Relaxed surfaces of TaN4Ti4 (I4/m)

Miller indices refer to the conventional cell with roughly a = 6.8 Å, c = 4.2 Å. A slab's termination, or an adsorbate's site, needn't be the most stable one. Unless it was free, the lattice is the bulk crystal's, which may come from another functional.

A (001) slab (20 N, 5 Ta and 20 Ti atoms), relaxed in r2SCAN:
45
Lattice="6.6822 0 0 0 6.6822 0 0 0 23.466" pbc="T T F"
N 2.031 0.716 7.363
N 5.966 2.031 7.363
N 0.716 4.651 7.363
N 4.651 5.966 7.363
Ta 0 0 7.507
Ti 4.066 1.229 7.578
Ti 1.229 2.616 7.578
Ti 5.454 4.066 7.578
Ti 2.616 5.454 7.578
Ti 2.007 0.658 9.616
N 4 1.316 9.61
Ti 6.024 2.007 9.616
N 1.316 2.682 9.61
Ta 3.341 3.341 9.577
N 5.366 4 9.61
Ti 0.658 4.675 9.616
N 2.682 5.366 9.61
Ti 4.675 6.024 9.616
Ta 0 0 11.733
N 2.031 0.687 11.733
Ti 4.02 1.287 11.733
N 5.996 2.031 11.733
Ti 1.287 2.662 11.733
Ti 5.395 4.02 11.733
N 0.687 4.651 11.733
Ti 2.662 5.395 11.733
N 4.651 5.996 11.733
Ti 2.007 0.658 13.85
N 4 1.316 13.856
Ti 6.024 2.007 13.85
N 1.316 2.682 13.856
Ta 3.341 3.341 13.889
N 5.366 4 13.856
Ti 0.658 4.675 13.85
N 2.682 5.366 13.856
Ti 4.675 6.024 13.85
Ti 4.066 1.229 15.888
Ti 1.229 2.616 15.888
Ti 5.454 4.066 15.888
Ti 2.616 5.454 15.888
Ta 0 0 15.959
N 2.031 0.716 16.103
N 5.966 2.031 16.103
N 0.716 4.651 16.103
N 4.651 5.966 16.103

A (130) slab (20 N, 5 Ta and 20 Ti atoms), relaxed in r2SCAN:
45
Lattice="4.283 0 0 2.1415 10.5654 0 0 0 23.4306" pbc="T T F"
N 2.142 2.139 7.384
N 4.283 4.229 7.45
N 2.141 6.362 7.39
N 2.142 10.555 7.374
Ti 2.142 0.149 7.6
Ti 4.283 2.15 7.579
Ti 2.141 4.211 7.603
Ti 4.283 6.227 7.6
Ta 2.142 8.466 7.587
Ta 2.143 2.138 9.616
Ti 4.283 4.243 9.643
N 2.141 4.256 9.624
Ti 2.141 6.318 9.564
N 4.283 6.323 9.58
N 2.142 8.461 9.589
Ti 4.283 8.459 9.602
Ti 2.142 10.564 9.608
N 4.283 10.559 9.596
Ti 4.283 10.561 11.629
N 0 0.001 11.686
N 2.141 2.112 11.745
N 4.283 4.206 11.738
Ta 4.283 6.339 11.715
Ti 2.142 8.483 11.68
N 4.283 8.472 11.693
Ti 4.283 2.118 11.802
Ti 2.141 4.196 11.751
Ti 2.141 2.115 13.823
N 4.283 2.119 13.835
N 2.141 4.218 13.841
Ti 4.283 4.22 13.829
N 2.142 8.423 13.807
Ti 4.283 8.436 13.788
Ta 2.14 10.54 13.815
Ti 2.142 6.361 13.866
N 4.283 6.355 13.851
Ti 4.283 1.964 15.83
Ta 2.141 4.212 15.843
Ti 4.283 6.452 15.831
Ti 2.142 8.468 15.827
Ti 4.283 10.529 15.851
N 2.142 6.317 16.04
N 4.283 8.45 15.981
N 2.141 10.54 16.047
N 2.141 2.124 16.057

A (101) slab (12 N, 3 Ta and 12 Ti atoms), relaxed in r2SCAN:
27
Lattice="5.1876 0 0 0.884 5.1118 0 0 0 24.9921" pbc="T T F"
Ti 3.596 4.642 7.684
N 5.181 3.521 7.846
Ti 1.616 2.371 8.294
N 3.42 1.129 8.465
Ta 0.906 5.098 8.827
N 2.614 3.887 9.261
Ti 4.252 2.621 9.521
N 0.857 1.605 9.993
Ti 2.5 0.419 10.354
Ti 1.765 3.17 11.048
N 3.427 2.007 11.408
Ti 5.178 0.892 11.792
N 2.558 4.796 12.15
Ta 4.304 3.623 12.496
N 0.862 2.451 12.843
Ti 2.545 1.243 13.2
N 4.296 0.128 13.585
Ti 1.655 4.076 13.944
Ti 5.223 1.716 14.638
N 1.679 0.53 14.999
Ti 4.356 4.626 15.471
N 0.806 3.359 15.731
Ta 2.514 2.148 16.165
N 4.303 1.006 16.527
Ti 1.804 4.876 16.698
N 3.426 3.726 17.146
Ti 5.011 2.605 17.308

A (100) slab (16 N, 4 Ta and 16 Ti atoms), relaxed in r2SCAN with the first 15 atoms held:
36
Lattice="4.283 0 0 0 6.6822 0 0 0 27.592" pbc="T T F"
Ti 0 5.386 11.463
N 2.142 5.364 11.467
N 0 0.675 12.109
Ti 2.142 0.672 12.088
Ti 0 2.669 12.836
N 2.142 2.666 12.814
Ti 2.142 4.638 13.46
N 0 4.659 13.457
Ta 0 0 14.132
N 0 2.023 14.808
Ti 2.142 2.045 14.804
Ti 0 4.013 15.429
N 2.142 4.017 15.45
N 0 6.007 16.156
Ti 2.142 6.01 16.177
Ta 0 0.128 7.585
N 0 2.033 8.025
Ti 2.142 2.043 8.318
Ti 0 3.988 8.704
N 2.142 3.983 8.742
Ti 2.142 5.931 9.397
N 0 6 9.45
Ti 0 1.294 10.153
N 2.142 1.321 10.155
Ta 2.142 3.364 10.836
Ti 0 1.319 16.75
N 2.142 1.306 16.767
Ta 2.142 3.346 17.453
N 2.142 5.405 18.19
Ti 0 5.46 18.272
Ti 2.142 0.765 18.68
N 0 0.692 18.802
Ti 0 2.665 19.313
N 2.142 2.584 19.562
Ti 2.142 4.433 19.977
N 0 4.508 20.137

A (100) slab (32 N, 8 Ta and 32 Ti atoms), relaxed in r2SCAN:
72
Lattice="4.283 0 0 0 13.3643 0 0 0 28.2643" pbc="T T F"
Ta 0 0.188 7.584
N 0 2.066 8.076
N 0 8.855 8.083
Ti 2.142 2.097 8.335
Ti 2.142 8.913 8.257
N 2.142 4.056 8.701
Ti 0 10.732 8.746
N 2.142 10.729 8.729
Ti 0 3.993 8.92
N 0 5.969 9.436
N 0 12.724 9.441
Ti 2.142 12.663 9.414
Ti 2.142 5.871 9.546
Ti 0 7.91 9.948
N 2.142 7.983 10.023
Ti 0 1.295 10.171
N 2.142 1.319 10.171
Ta 2.142 3.345 10.835
Ta 2.142 10.061 10.819
Ti 0 12.053 11.447
Ti 0 5.38 11.508
N 2.142 5.393 11.479
N 2.142 12.061 11.464
Ti 2.142 7.405 12.002
N 0 0.66 12.138
Ti 2.142 0.657 12.091
N 0 7.367 12.075
N 2.142 2.656 12.838
N 2.142 9.346 12.813
Ti 0 9.355 12.808
Ti 0 2.661 12.871
Ti 2.142 4.646 13.448
N 0 4.672 13.462
Ti 2.142 11.3 13.469
N 0 11.35 13.471
Ta 0 6.693 14.122
Ta 0 13.354 14.142
N 0 2.01 14.802
Ti 2.142 2.036 14.816
N 0 8.696 14.793
Ti 2.142 8.746 14.795
Ti 0 4.021 15.394
N 2.142 4.027 15.426
Ti 0 10.692 15.456
N 2.142 10.701 15.452
N 0 6.022 16.127
Ti 2.142 6.025 16.173
N 0 12.68 16.189
Ti 2.142 12.642 16.263
Ti 0 1.302 16.757
N 2.142 1.289 16.786
Ti 0 7.993 16.817
N 2.142 7.986 16.8
Ta 2.142 3.337 17.429
Ta 2.142 9.986 17.445
Ti 0 5.387 18.094
N 2.142 5.363 18.093
N 2.142 12.064 18.241
Ti 0 12.137 18.316
Ti 2.142 0.811 18.718
N 0 0.714 18.828
N 0 7.323 18.823
Ti 2.142 7.383 18.85
Ti 0 2.689 19.344
Ti 0 9.315 19.518
N 2.142 9.317 19.535
N 2.142 2.626 19.564
Ti 2.142 4.585 19.929
Ti 2.142 11.133 20.007
N 0 4.617 20.188
N 0 11.192 20.182
Ta 0 6.494 20.68

A (213) slab (32 N, 8 Ta and 32 Ti atoms), relaxed in r2SCAN with the first 31 atoms held:
72
Lattice="5.1876 0 0 0.884 14.3086 0 0 0 25.1964" pbc="T T F"
N 1.681 0.52 10.664
N 0.854 3.363 10.677
N 5.172 6.252 10.676
N 3.435 11.94 10.665
Ti 2.536 2.301 11.3
Ti 1.67 5.218 11.305
Ti 0.866 8.026 11.324
Ti 5.187 10.944 11.329
Ta 4.304 13.777 11.315
N 4.288 1.305 11.965
N 2.551 6.993 11.953
N 1.681 9.882 11.952
N 0.854 12.725 11.965
Ti 0.786 0.272 12.594
Ti 5.169 3.08 12.612
Ti 4.303 5.998 12.617
Ta 3.42 8.83 12.603
Ti 2.536 11.662 12.588
N 1.667 2.046 13.241
N 0.797 4.935 13.241
N 5.158 7.778 13.253
N 4.288 10.667 13.253
Ti 3.419 1.051 13.906
Ta 2.536 3.883 13.891
Ti 1.652 6.716 13.876
Ti 0.786 9.633 13.882
Ti 5.169 12.441 13.9
N 4.274 2.832 14.542
N 3.404 5.72 14.541
N 1.667 11.408 14.529
N 5.985 14.297 14.529
Ta 0.148 0.086 7.628
Ti 2.748 8.655 7.695
Ti 1.807 11.514 7.657
N 3.487 10.453 8.002
N 0.982 1.796 8.086
N 4.323 7.608 8.139
N 2.636 13.282 8.053
Ta 5.238 9.406 8.651
Ti 4.284 12.209 8.72
Ti 2.594 0.779 8.816
Ti 1.719 3.533 8.879
Ti 0.749 6.56 8.863
N 2.502 5.407 9.296
N 3.415 2.599 9.351
N 1.728 8.285 9.395
N 0.868 11.225 9.416
Ti 3.372 7.136 9.95
Ti 5.136 1.56 9.985
Ta 4.246 4.387 9.965
Ti 2.534 10.164 10.034
Ti 1.733 13.014 10.054
Ti 0.819 1.707 15.229
Ti 5.074 4.668 15.159
Ti 4.316 7.503 15.176
Ta 2.604 13.256 15.227
Ti 3.461 10.514 15.251
N 0.742 6.423 15.811
N 5.105 9.375 15.812
N 2.556 0.779 15.882
N 4.323 12.223 15.908
Ti 0.896 11.093 16.348
Ti 5.124 14.095 16.318
Ti 3.588 2.558 16.421
Ti 2.542 5.562 16.369
Ta 1.583 8.253 16.572
N 5.009 1.464 16.929
N 4.073 4.439 17.042
N 2.503 10.057 17.071
N 3.345 7.231 17.192
Ti 4.072 9.022 17.521
Ti 4.926 6.096 17.555
